Relaxed structures: P63/mmc Sr(0001) on P6/mmm BaAg5(10-10)

7 cells of Sr(0001) on 4 of BaAg5(10-10), with [1-100] along [1-213]; the film is strained by −0.2% and −4.3% in the plane and +0.3% along its normal. The learned potential PET-MAD placed the film on the substrate, for up to three pairs of terminations. DFT then relaxed up to 6 Å on each side of the interface, with the rest of the substrate held and the rest of the film rigid, and the same atoms of each slab alone.

The interface (Ag60Ba12Sr28), relaxed in r2SCAN+rVV10:
100
Lattice="4.5406 5.8249 0 -9.0812 11.6499 0 0 0 40.32" pbc="T T F"
Ba 0.004 2.912 7.207
Ba -4.537 8.737 7.207
Ba 0.004 8.737 7.207
Ba -4.537 14.562 7.207
Ag -2.275 5.824 7.367
Ag 2.266 5.824 7.367
Ag -6.815 11.649 7.367
Ag -2.275 11.649 7.367
Ag -0.004 5.828 9.027
Ag 4.537 5.828 9.027
Ag -4.545 11.653 9.027
Ag -0.004 11.653 9.027
Ag -2.272 4.35 9.803
Ag 2.268 4.35 9.803
Ag -2.273 7.301 9.798
Ag 2.268 7.301 9.798
Ag -6.813 10.175 9.803
Ag -2.272 10.175 9.803
Ag -6.813 13.125 9.798
Ag -2.273 13.125 9.798
Ag -0.002 2.913 10.61
Ag -4.543 8.739 10.61
Ag -0.002 8.739 10.61
Ag -4.543 14.563 10.61
Ba 0 0 12.317
Ag -2.27 2.913 12.317
Ag 2.27 2.913 12.317
Ba -4.541 5.825 12.317
Ba 0 5.825 12.317
Ag -6.811 8.737 12.317
Ag -2.27 8.737 12.317
Ba -4.541 11.65 12.317
Ag 0 2.913 13.999
Ag -4.541 8.737 13.999
Ag 0 8.737 13.999
Ag -4.541 14.562 13.999
Ag -2.27 4.369 14.839
Ag 2.27 4.369 14.839
Ag -2.27 7.281 14.839
Ag 2.27 7.281 14.839
Ag -6.811 10.194 14.839
Ag -2.27 10.194 14.839
Ag -6.811 13.106 14.839
Ag -2.27 13.106 14.839
Ag 0 0 15.68
Ag -4.541 5.825 15.68
Ag 0 5.825 15.68
Ag -4.541 11.65 15.68
Ag -2.264 5.827 17.344
Ag 2.263 5.819 17.343
Ag -6.811 11.642 17.35
Ag -2.267 11.651 17.349
Ba 0.009 2.904 17.377
Ba -4.543 8.748 17.366
Ba -0.008 8.741 17.393
Ba -4.535 14.55 17.367
Ag -0.004 5.816 19.009
Ag -4.525 5.866 18.982
Ag -4.535 11.645 19
Ag -4.557 17.436 18.987
Ag -2.269 4.354 19.84
Ag 2.255 7.274 19.843
Ag 2.23 4.358 19.924
Ag -2.233 7.272 19.939
Ag -6.808 10.21 19.914
Ag -2.206 10.226 19.937
Ag -6.861 13.061 19.919
Ag -2.267 13.094 19.91
Ag -0.07 2.91 20.699
Ag -4.516 8.742 20.655
Ag 0.07 8.702 20.736
Ag -4.56 14.557 20.652
Sr -4.336 5.768 22.12
Sr 4.284 5.867 22.124
Sr -4.511 11.645 22.141
Sr -0.024 5.79 22.204
Sr -6.814 8.746 22.901
Sr -2.256 8.823 22.937
Sr -6.832 14.43 22.909
Sr 2.253 8.708 24.539
Sr -0.926 11.235 26.112
Sr -8.165 11.993 26.109
Sr -4.79 9.564 26.245
Sr -4.3 13.649 26.236
Sr 1.598 4.651 26.252
Sr -1.591 6.91 26.263
Sr -0.785 4.727 29.705
Sr 3.107 6.391 29.705
Sr -4.028 7.223 29.705
Sr -0.136 8.888 29.705
Sr -7.271 9.72 29.705
Sr -3.379 11.384 29.705
Sr -6.623 13.88 29.705
Sr 1.639 4.543 33.164
Sr -1.604 7.039 33.164
Sr 2.288 8.704 33.164
Sr -4.848 9.536 33.164
Sr -0.956 11.2 33.164
Sr -8.091 12.032 33.164
Sr -4.199 13.696 33.164

The strained slab of P63/mmc Sr(0001) alone (Sr28), relaxed in r2SCAN+rVV10:
28
Lattice="4.5406 5.8249 0 -9.0812 11.6499 0 0 0 24" pbc="T T F"
Sr -0.782 4.732 6.691
Sr 3.111 6.396 6.691
Sr -4.025 7.229 6.691
Sr -0.133 8.893 6.691
Sr -7.268 9.725 6.691
Sr -3.376 11.389 6.691
Sr -6.619 13.886 6.691
Sr 1.626 4.503 10.197
Sr -1.618 6.999 10.197
Sr 2.274 8.664 10.197
Sr -4.861 9.496 10.197
Sr -0.969 11.16 10.197
Sr -8.104 11.992 10.197
Sr -4.212 13.656 10.197
Sr -0.834 4.66 13.765
Sr 3.058 6.324 13.765
Sr -4.077 7.156 13.765
Sr -0.185 8.82 13.765
Sr -7.321 9.653 13.765
Sr -3.429 11.317 13.765
Sr -6.672 13.813 13.765
Sr 1.59 4.476 17.223
Sr -1.653 6.972 17.223
Sr 2.238 8.636 17.223
Sr -4.897 9.468 17.223
Sr -1.005 11.133 17.223
Sr -8.14 11.965 17.223
Sr -4.248 13.629 17.223

The interface (Ag60Ba12Sr28), relaxed in r2SCAN+rVV10:
100
Lattice="4.5406 5.8249 0 -9.0812 11.6499 0 0 0 40.32" pbc="T T F"
Ag -0.005 5.827 6.736
Ag 4.536 5.827 6.736
Ag -4.546 11.652 6.736
Ag -0.005 11.652 6.736
Ag -2.274 4.408 7.484
Ag 2.267 4.408 7.484
Ag -2.274 7.246 7.485
Ag 2.267 7.246 7.485
Ag -6.814 10.233 7.484
Ag -2.274 10.233 7.484
Ag -6.814 13.071 7.485
Ag -2.274 13.071 7.485
Ag -0.004 2.915 8.081
Ag -4.545 8.74 8.081
Ag -0.004 8.74 8.081
Ag -4.545 14.565 8.081
Ag -2.272 2.914 9.919
Ag 2.269 2.914 9.919
Ba -0.006 5.824 9.925
Ba 4.534 5.824 9.925
Ag -6.812 8.739 9.919
Ag -2.272 8.739 9.919
Ba -4.547 11.65 9.925
Ba -0.006 11.649 9.925
Ag 0 2.913 11.59
Ag -4.541 8.737 11.59
Ag 0 8.737 11.59
Ag -4.541 14.562 11.59
Ag -2.27 4.369 12.431
Ag 2.27 4.369 12.431
Ag -2.27 7.281 12.431
Ag 2.27 7.281 12.431
Ag -6.811 10.194 12.431
Ag -2.27 10.194 12.431
Ag -6.811 13.106 12.431
Ag -2.27 13.106 12.431
Ag 0 0 13.271
Ag -4.541 5.825 13.271
Ag 0 5.825 13.271
Ag -4.541 11.65 13.271
Ba 0 2.913 14.953
Ag -2.27 5.825 14.953
Ag 2.27 5.825 14.953
Ba -4.541 8.737 14.953
Ba 0 8.737 14.953
Ag -6.811 11.65 14.953
Ag -2.27 11.65 14.953
Ba -4.541 14.562 14.953
Ag -4.545 5.832 16.627
Ag -0.002 5.823 16.609
Ag -9.076 11.646 16.622
Ag -4.537 11.652 16.613
Ag -2.26 4.365 17.424
Ag 2.257 7.28 17.421
Ag 2.275 4.35 17.488
Ag -2.277 7.294 17.494
Ag -6.803 10.186 17.476
Ag -2.262 10.199 17.487
Ag -6.813 13.1 17.487
Ag -2.27 13.122 17.477
Ag 0.032 2.895 18.28
Ag -4.517 8.742 18.314
Ag -0.035 8.741 18.282
Ag -4.553 14.56 18.31
Ba -4.456 5.833 19.896
Ba -0.006 5.806 19.861
Ba 4.435 5.809 19.878
Ag 2.262 8.727 19.869
Ba -4.522 11.658 19.862
Ag -6.794 8.768 20.038
Ag -2.273 8.825 20.227
Ag -6.789 14.453 20.221
Sr -4.845 9.203 22.791
Sr -4.09 14.091 22.805
Sr -2.194 2.91 23.027
Sr 1.796 4.573 23.232
Sr -1.652 7.073 23.262
Sr -7.649 12.287 23.259
Sr -1.303 11.001 23.373
Sr -5.412 11.861 26.513
Sr -1.644 13.566 26.624
Sr -4.862 16.02 26.621
Sr 0.292 2.695 26.707
Sr -3.03 5.129 26.665
Sr 0.896 6.846 26.672
Sr -2.347 9.268 26.815
Sr -2.125 2.903 30.226
Sr 1.767 4.567 30.226
Sr -1.477 7.064 30.226
Sr -4.72 9.56 30.226
Sr -0.828 11.224 30.226
Sr -7.963 12.056 30.226
Sr -4.071 13.721 30.226
Sr 0.298 2.719 33.684
Sr -2.945 5.215 33.684
Sr 0.947 6.88 33.684
Sr -2.296 9.376 33.684
Sr -5.539 11.872 33.684
Sr -1.648 13.537 33.684
Sr -4.891 16.033 33.684
